Relaxed structures: bilayer RhBr3

The layers stand free in vacuum.

One layer alone (6 Br and 2 Rh atoms), relaxed in r2SCAN+rVV10:
8
Lattice="6.2954 -0.0003 0 -3.1465 5.4527 0 0 0 25.92" pbc="T T F"
Br 4.619 0.912 14.58
Br 1.471 2.547 14.579
Br -1.519 4.456 14.58
Rh 2.573 0.821 15.987
Rh -0.575 2.638 15.987
Br 0.527 0.912 17.395
Br 3.675 2.547 17.395
Br 0.369 4.456 17.395
